Relaxed structures from a DFT study of Cu on Hf's site in HfZrO4 (P21)

They can include metastable forms and reference structures, such as a clean host or a free molecule. Learned potentials proposed many of the starting structures, and made any amorphous part.

A periodic cell (CuHf15O64Zr16, charge -1, net moment 2 μB), relaxed in DD-RSH-CAM:
96
Lattice="-0.0046 0 10.5321 10.0993 0 5.2652 -0.0023 10.1551 5.266" pbc="T T T"
O 2.163 0.67 1.859
Zr 1.155 2.492 2.408
O 2.844 3.247 3.326
O 0.169 1.277 3.828
O 5.195 1.261 3.814
O 0.179 6.387 3.849
O 0.155 3.832 4.078
O 2.834 0.746 4.514
O 7.849 0.765 4.539
O 2.859 5.795 4.553
Hf 3.845 2.522 5.085
Hf 1.174 0.004 5.42
Hf 1.182 5.077 5.443
O 2.197 3.301 5.971
O 7.248 3.28 5.997
O 2.238 8.278 5.988
O 4.853 1.27 6.445
O 9.834 1.317 6.517
O 4.905 6.332 6.451
O 4.884 3.8 6.72
O 2.173 0.745 7.166
O 7.198 0.727 7.193
O 2.19 5.805 7.192
O 7.253 5.825 7.179
Zr 1.152 2.541 7.734
Zr 6.22 2.517 7.743
Zr 6.26 7.606 7.745
Zr 1.19 7.613 7.753
Zr 8.936 0.03 8.013
Zr 3.854 10.138 8.039
Zr 3.86 5.048 8.076
Zr 8.921 5.097 8.082
O 2.841 3.254 8.623
O 7.883 3.309 8.62
O 2.865 8.352 8.624
O 7.952 8.357 8.626
O -0.002 1.408 8.961
O 5.155 1.246 9.097
O 5.216 6.331 9.085
O 0.161 6.37 9.112
O 0.17 8.902 9.332
O 5.232 8.872 9.338
O 5.188 3.783 9.367
O 0.158 3.855 9.354
O 2.766 0.657 9.835
O 7.875 0.777 9.778
O 2.837 5.835 9.814
O 7.901 5.855 9.819
Hf 8.912 2.543 10.349
Hf 3.801 2.463 10.365
Hf 3.872 7.602 10.369
Hf 8.978 7.675 10.366
Hf 1.164 5.093 10.716
Hf 6.238 5.055 10.693
Hf 6.211 10.151 10.707
O 2.196 3.309 11.251
O 7.255 3.293 11.255
O 2.21 8.381 11.255
O 7.288 8.394 11.26
O 4.868 1.252 11.716
O 9.929 1.282 11.665
O 4.886 6.337 11.703
O 9.929 6.373 11.734
O 10.018 8.92 11.943
O 4.886 3.794 11.985
O 9.917 3.825 11.969
O 4.882 8.874 11.966
O 7.245 0.762 12.428
O 7.236 5.823 12.441
O 2.189 5.837 12.452
Zr 6.231 2.535 13.011
Zr 6.249 7.616 12.992
Zr 1.187 7.652 13.02
Zr 8.927 0.026 13.334
Zr 3.845 5.05 13.32
Zr 8.902 5.087 13.341
Zr 3.803 10.127 13.353
O 7.855 3.346 13.902
O 2.904 8.3 13.87
O 7.93 8.354 13.866
O 5.213 6.333 14.344
O 5.191 3.802 14.628
O 5.249 8.87 14.607
O 0.255 8.978 14.647
O 7.885 5.859 15.087
Hf 8.934 2.503 15.627
Hf 3.916 7.574 15.612
Hf 8.919 7.629 15.625
Hf 6.243 5.04 15.968
Hf 6.235 10.151 15.962
Cu 1.347 9.89 16.104
O 7.265 8.386 16.527
O 9.924 6.382 17.004
O 9.94 3.846 17.236
O 4.897 8.869 17.232
O 9.94 8.91 17.234

A periodic cell (CuHf15O64Zr16, charge -2, net moment 1 μB), relaxed in DD-RSH-CAM:
96
Lattice="-0.0046 0 10.5321 10.0993 0 5.2652 -0.0023 10.1551 5.266" pbc="T T T"
O 2.194 0.728 1.874
Zr 1.167 2.494 2.409
O 2.86 3.245 3.329
O 0.196 1.275 3.846
O 5.2 1.264 3.81
O 0.192 6.378 3.856
O 0.16 3.83 4.083
O 2.854 0.739 4.536
O 7.853 0.765 4.545
O 2.886 5.746 4.56
Hf 3.853 2.523 5.084
Hf 1.177 0.004 5.415
Hf 1.191 5.075 5.453
O 2.187 3.267 5.959
O 7.255 3.281 5.993
O 2.249 8.071 6.023
O 4.859 1.269 6.446
O 4.897 6.324 6.457
O 9.767 1.37 6.584
O 4.889 3.796 6.718
O 2.17 0.735 7.168
O 7.186 0.707 7.198
O 2.148 5.693 7.241
O 7.253 5.823 7.182
Zr 1.162 2.54 7.734
Zr 6.238 2.515 7.738
Zr 1.199 7.612 7.712
Zr 6.248 7.613 7.744
Zr 8.954 0.023 8.008
Zr 3.84 10.154 8.035
Zr 3.864 5.045 8.084
Zr 8.928 5.101 8.087
O 2.857 3.251 8.613
O 7.895 3.307 8.618
O 2.859 8.367 8.633
O 7.926 8.358 8.627
O -0.001 1.411 8.968
O 5.211 1.258 9.093
O 5.221 6.34 9.091
O 0.163 6.369 9.12
O 0.169 8.908 9.323
O 5.231 8.874 9.339
O 5.199 3.791 9.365
O 0.171 3.853 9.356
O 2.837 0.72 9.779
O 7.894 0.77 9.784
O 2.849 5.84 9.825
O 7.906 5.851 9.819
Hf 3.811 2.462 10.354
Hf 8.926 2.536 10.352
Hf 3.87 7.611 10.37
Hf 8.995 7.684 10.368
Hf 1.168 5.106 10.72
Hf 6.246 5.061 10.696
Hf 6.214 10.142 10.708
O 2.21 3.325 11.246
O 7.265 3.292 11.248
O 2.203 8.376 11.256
O 7.281 8.384 11.252
O 4.885 1.257 11.707
O 9.935 1.278 11.671
O 4.889 6.338 11.703
O 9.917 6.352 11.735
O 9.979 8.899 11.943
O 4.905 3.797 11.992
O 9.918 3.812 11.97
O 4.881 8.87 11.958
O 7.249 0.759 12.428
O 7.241 5.82 12.445
O 2.192 5.843 12.461
Zr 6.242 2.533 13.007
Zr 6.244 7.616 12.991
Zr 1.174 7.668 13.02
Zr 8.934 0.016 13.331
Zr 3.849 5.046 13.317
Zr 8.914 5.088 13.341
Zr 3.82 10.142 13.363
O 7.861 3.347 13.9
O 2.894 8.313 13.88
O 7.917 8.347 13.872
O 5.225 6.324 14.342
O 5.205 3.796 14.629
O 0.216 8.947 14.573
O 5.248 8.879 14.601
O 7.892 5.852 15.091
Hf 8.939 2.507 15.631
Hf 3.897 7.56 15.616
Hf 8.923 7.636 15.615
Hf 6.245 5.042 15.967
Cu 1.35 9.974 16.019
Hf 6.241 10.149 15.955
O 7.26 8.379 16.523
O 9.923 6.395 17.01
O 9.958 3.873 17.235
O 4.888 8.877 17.229
O 9.927 8.914 17.207

A periodic cell (CuHf15O64Zr16, charge +2, net moment 1 μB), relaxed in HSE06:
96
Lattice="-0.0046 0 10.5321 10.0993 0 5.2652 -0.0023 10.1551 5.266" pbc="T T T"
Zr 1.2 2.607 2.52
O 2.875 3.292 3.336
O 0.164 1.272 3.766
O 0.183 6.361 3.849
O 5.259 1.268 3.855
O 0.21 3.823 4.041
O 2.783 0.807 4.381
O 2.86 5.83 4.527
O 7.913 0.742 4.553
Hf 3.875 2.557 5.088
Hf 1.187 5.112 5.443
O 7.217 3.24 5.984
O 2.211 3.315 5.973
O 2.139 8.18 5.975
O 4.847 1.237 6.409
O 4.877 6.32 6.447
O 9.79 1.308 6.519
O 4.86 3.775 6.694
O 7.143 0.684 7.232
O 2.213 0.753 7.25
O 2.171 5.802 7.206
O 7.242 5.811 7.163
Zr 6.215 2.518 7.739
Zr 1.171 2.567 7.727
Zr 6.264 7.589 7.712
Zr 1.173 7.602 7.797
Zr 3.866 5.055 8.046
Zr 8.911 5.079 8.063
Zr 3.994 10.129 8.1
O 7.899 3.281 8.61
O 7.937 8.338 8.607
O 2.851 8.404 8.611
O 2.842 3.249 8.694
O 0.044 1.381 8.965
O 4.963 1.249 9.126
O 5.219 6.341 9.085
O 0.17 6.371 9.136
O 5.246 3.808 9.323
O 0.184 3.862 9.318
O 5.245 8.89 9.298
O 0.168 8.905 9.369
O 7.83 0.797 9.795
O 2.838 5.849 9.799
O 7.913 5.823 9.793
Hf 3.879 7.589 10.341
Hf 8.923 7.618 10.343
Hf 3.895 2.639 10.435
Hf 8.918 2.557 10.35
O 2.567 0.801 10.654
Hf 1.192 5.08 10.698
Hf 6.252 5.083 10.682
Hf 1.201 10.146 10.694
Hf 6.27 10.154 10.684
O 7.245 3.287 11.238
O 7.27 8.361 11.243
O 2.219 3.376 11.326
O 2.273 8.431 11.281
O 9.949 1.258 11.639
O 4.876 6.344 11.713
O 4.871 1.284 11.764
O 9.907 6.384 11.759
O 4.88 3.821 11.937
O 9.904 3.826 11.926
O 4.911 8.848 11.906
O 9.919 8.941 11.956
O 2.291 0.72 12.071
O 7.235 0.749 12.441
O 7.232 5.805 12.432
O 2.197 5.872 12.441
Zr 6.245 2.555 12.989
Zr 1.205 7.63 13.033
Zr 6.275 7.593 12.99
Zr 3.922 10.063 13.173
Zr 8.931 0.019 13.3
Zr 3.867 5.104 13.309
Zr 8.927 5.108 13.323
Zr 8.85 10.151 13.382
O 7.885 3.331 13.883
O 7.951 8.322 13.886
O 2.863 8.425 13.933
O 5.222 6.351 14.357
O 5.213 3.813 14.584
O 0.191 8.917 14.617
O 5.266 8.884 14.554
O 7.89 5.833 15.079
Hf 8.908 2.546 15.532
Hf 3.916 7.588 15.595
Hf 8.92 7.597 15.663
Hf 6.24 5.037 15.956
Hf 6.2 10.152 15.97
Cu 1.107 9.73 16.078
O 7.252 8.396 16.513
O 9.911 6.295 17.012
O 9.885 3.703 17.218
O 4.855 8.866 17.187
O 9.958 8.862 17.239

A periodic cell (CuHf15O64Zr16, charge -3), relaxed in HSE06:
96
Lattice="-0.0046 0 10.5321 10.0993 0 5.2652 -0.0023 10.1551 5.266" pbc="T T T"
O 2.241 0.824 1.976
Zr 1.177 2.51 2.406
Zr 3.842 0.029 2.771
O 2.875 3.261 3.343
O 5.227 1.284 3.844
O 0.228 1.287 3.879
O 0.202 6.355 3.877
O 0.174 3.83 4.071
O 2.895 0.717 4.595
O 7.875 0.734 4.564
O 2.906 5.726 4.576
Hf 3.863 2.543 5.088
Hf 1.173 0.021 5.417
Hf 1.186 5.084 5.454
O 2.172 3.243 5.954
O 7.245 3.264 5.965
O 2.173 7.987 5.98
O 4.844 1.285 6.483
O 4.863 6.337 6.474
O 9.749 1.381 6.621
O 4.871 3.81 6.688
O 2.142 0.701 7.191
O 7.171 0.676 7.203
O 7.217 5.789 7.202
O 2.119 5.674 7.259
Zr 6.243 2.536 7.724
Zr 1.156 7.639 7.684
Zr 6.217 7.633 7.734
Zr 1.169 2.537 7.75
Zr 8.964 0.031 8.01
Zr 3.844 0.028 8.115
Zr 3.858 5.074 8.079
Zr 8.928 5.1 8.083
O 2.883 3.267 8.596
O 7.926 3.268 8.601
O 7.885 8.336 8.615
O 2.855 8.359 8.605
O 0.023 1.394 8.988
O 5.31 1.288 9.122
O 0.166 6.382 9.136
O 5.226 6.36 9.118
O 5.226 3.822 9.337
O 0.193 3.857 9.345
O 0.177 8.919 9.297
O 5.229 8.892 9.313
O 7.936 0.732 9.816
O 2.949 0.803 9.755
O 2.86 5.836 9.836
O 7.913 5.819 9.83
Hf 3.841 2.506 10.351
Hf 8.94 2.541 10.355
Hf 3.859 7.639 10.356
Hf 8.978 7.68 10.363
Hf 6.236 0.016 10.685
Hf 1.161 5.127 10.723
Hf 6.232 5.083 10.704
Hf 6.205 10.151 10.707
O 7.254 3.28 11.231
O 2.218 3.353 11.241
O 2.162 8.346 11.233
O 7.216 8.335 11.221
O 4.895 1.285 11.726
O 9.918 1.282 11.699
O 9.883 6.319 11.743
O 4.854 6.353 11.724
O 4.847 8.887 11.924
O 4.903 3.819 11.977
O 9.91 3.802 11.962
O 9.825 8.823 11.971
O 7.231 0.728 12.443
O 2.162 5.825 12.479
O 7.214 5.798 12.465
Zr 6.242 2.546 13.005
Zr 6.221 7.638 12.983
Zr 1.145 7.688 13.025
Zr 8.942 0.011 13.344
Zr 3.846 5.068 13.322
Zr 8.918 5.09 13.344
O 7.896 3.308 13.885
O 2.9 8.302 13.86
O 7.89 8.326 13.889
O 5.231 6.345 14.371
O 0.151 8.886 14.492
O 5.232 3.813 14.605
O 5.24 8.905 14.576
O 7.907 5.824 15.109
Hf 8.964 2.495 15.636
Hf 3.869 7.587 15.611
Hf 8.915 7.654 15.608
Hf 6.233 5.063 15.971
Cu 1.453 9.974 15.961
O 7.217 8.347 16.507
O 9.891 6.402 17.033
O 9.938 3.879 17.205
O 4.838 8.89 17.19
O 9.883 8.922 17.154

A periodic cell (CuHf15O64Zr16, charge +2, net moment 1 μB), relaxed in DD-RSH-CAM:
96
Lattice="-0.0046 0 10.5321 10.0993 0 5.2652 -0.0023 10.1551 5.266" pbc="T T T"
Zr 1.153 2.621 2.489
O 2.809 3.358 3.397
O 0.157 1.279 3.784
O 5.261 1.254 3.825
O 0.161 6.322 3.813
O 0.161 3.812 4.058
O 2.822 0.795 4.426
O 7.898 0.743 4.506
Hf 3.86 2.535 5.08
Hf 1.188 5.068 5.415
Cu 1.017 9.885 5.906
O 2.239 3.332 6.002
O 7.256 3.252 5.992
O 2.107 8.35 6.028
O 4.885 1.229 6.392
O 4.901 6.332 6.419
O 9.993 1.165 6.464
O 4.89 3.773 6.715
O 7.257 5.822 7.14
O 7.223 0.735 7.167
O 2.223 0.781 7.215
O 2.225 5.825 7.156
Zr 6.224 2.503 7.729
Zr 1.172 2.555 7.728
Zr 6.266 7.56 7.681
Zr 1.237 7.539 7.797
Zr 3.868 5.028 8.049
Zr 8.909 5.062 8.031
Zr 8.882 0.023 8.091
Zr 4.019 10.109 8.095
O 7.881 3.29 8.611
O 8.011 8.317 8.598
O 2.881 8.409 8.621
O 2.823 3.26 8.714
O 0.039 1.359 8.928
O 4.914 1.232 9.085
O 0.139 6.341 9.1
O 5.209 6.319 9.058
O 0.167 3.828 9.347
O 0.187 8.893 9.336
O 5.29 8.859 9.301
O 5.222 3.785 9.358
O 7.805 0.816 9.75
O 7.874 5.805 9.773
O 2.801 5.891 9.752
Hf 8.907 2.547 10.349
Hf 3.892 7.576 10.335
Hf 8.859 7.498 10.386
Hf 3.884 2.619 10.464
Hf 1.178 5.081 10.68
Hf 6.231 5.055 10.688
Hf 1.2 10.146 10.671
Hf 6.286 10.144 10.672
O 2.478 0.84 10.912
O 7.273 8.359 11.249
O 7.267 3.315 11.268
O 2.247 3.445 11.34
O 2.304 8.452 11.286
O 9.946 1.256 11.626
O 4.942 1.273 11.702
O 4.889 6.324 11.692
O 9.945 6.326 11.735
O 9.925 3.803 11.946
O 4.932 8.835 11.916
O 4.885 3.798 11.964
O 9.882 8.818 11.981
O 2.47 1.002 12.331
O 7.253 0.763 12.399
O 7.271 5.839 12.403
O 2.216 5.908 12.405
Zr 6.263 2.538 12.996
Zr 1.194 7.599 12.973
Zr 6.267 7.568 13.009
Zr 3.897 10.041 13.14
Zr 8.919 0.053 13.239
Zr 3.835 5.079 13.315
Zr 8.911 5.054 13.33
O 7.888 3.311 13.914
O 7.914 8.387 13.887
O 2.78 8.476 13.954
O 5.168 6.348 14.331
O 0.009 8.82 14.508
O 5.196 3.802 14.597
O 5.214 8.867 14.562
O 2.805 5.897 15.042
O 7.848 5.874 15.041
Hf 8.951 2.466 15.59
Hf 3.848 7.61 15.606
Hf 8.921 7.607 15.621
Hf 6.245 5.022 15.945
Hf 6.203 10.128 15.934
O 7.273 8.406 16.525
O 9.922 6.332 16.973
O 9.914 3.765 17.219
O 4.874 8.86 17.193
O 9.977 8.883 17.195

A periodic cell (CuHf15O64Zr16, charge -3), relaxed in DD-RSH-CAM:
96
Lattice="-0.0046 0 10.5321 10.0993 0 5.2652 -0.0023 10.1551 5.266" pbc="T T T"
O 2.28 0.854 1.964
Zr 1.185 2.5 2.415
Zr 3.845 0.017 2.774
O 2.857 3.284 3.362
O 5.214 1.279 3.823
O 0.218 1.275 3.858
O 0.19 6.344 3.857
O 0.154 3.822 4.096
O 7.857 0.75 4.549
O 2.881 0.735 4.579
O 2.885 5.748 4.564
Hf 3.861 2.53 5.093
Hf 1.177 0.009 5.41
Hf 1.191 5.067 5.454
O 2.192 3.258 5.971
O 7.262 3.282 5.983
O 2.197 8.014 6.008
O 4.861 1.276 6.465
O 4.88 6.33 6.457
O 9.766 1.375 6.61
O 4.89 3.802 6.714
O 2.16 0.722 7.171
O 7.192 0.695 7.187
O 2.14 5.692 7.246
O 7.237 5.807 7.191
Zr 6.249 2.52 7.729
Zr 1.166 7.625 7.686
Zr 6.221 7.62 7.736
Zr 1.177 2.521 7.751
Zr 8.963 0.019 8.005
Zr 3.838 0.016 8.11
Zr 3.855 5.061 8.079
Zr 8.927 5.088 8.083
O 2.859 3.291 8.611
O 7.907 3.286 8.614
O 2.836 8.384 8.623
O 7.861 8.358 8.628
O -0.002 1.393 8.964
O 5.298 1.276 9.101
O 0.149 6.37 9.116
O 5.209 6.354 9.097
O 0.162 8.911 9.31
O 5.214 8.883 9.332
O 0.172 3.848 9.37
O 5.21 3.816 9.36
O 2.933 0.835 9.717
O 7.925 0.749 9.798
O 7.898 5.835 9.816
O 2.843 5.855 9.823
Hf 3.834 2.498 10.354
Hf 8.934 2.527 10.361
Hf 3.854 7.628 10.362
Hf 8.971 7.665 10.365
Hf 6.245 0.006 10.678
Hf 1.165 5.114 10.723
Hf 6.238 5.073 10.705
Hf 6.21 10.135 10.707
O 7.271 3.297 11.245
O 7.228 8.35 11.234
O 2.177 8.364 11.248
O 2.235 3.369 11.258
O 4.915 1.281 11.705
O 9.937 1.273 11.678
O 4.872 6.346 11.704
O 9.902 6.308 11.725
O 4.864 8.878 11.946
O 4.922 3.817 12.005
O 9.929 3.792 11.986
O 9.827 8.799 11.994
O 7.25 0.752 12.425
O 2.182 5.847 12.466
O 7.235 5.817 12.456
Zr 6.247 2.535 13.007
Zr 6.226 7.624 12.988
Zr 1.146 7.676 13.023
Zr 3.841 5.06 13.323
Zr 8.916 5.077 13.341
O 7.876 3.326 13.896
O 2.881 8.321 13.87
O 7.869 8.349 13.901
O 5.214 6.34 14.347
O 0.122 8.862 14.485
O 5.216 3.806 14.629
O 5.222 8.9 14.593
O 7.889 5.841 15.095
Hf 8.953 2.482 15.637
Hf 3.863 7.577 15.613
Hf 8.91 7.642 15.606
Cu 1.41 9.982 15.949
Hf 6.239 5.052 15.971
O 7.233 8.362 16.519
O 9.906 6.395 17.014
O 9.961 3.876 17.235
O 4.86 8.886 17.213
O 9.897 8.915 17.166
Zr 8.93 10.151 18.601
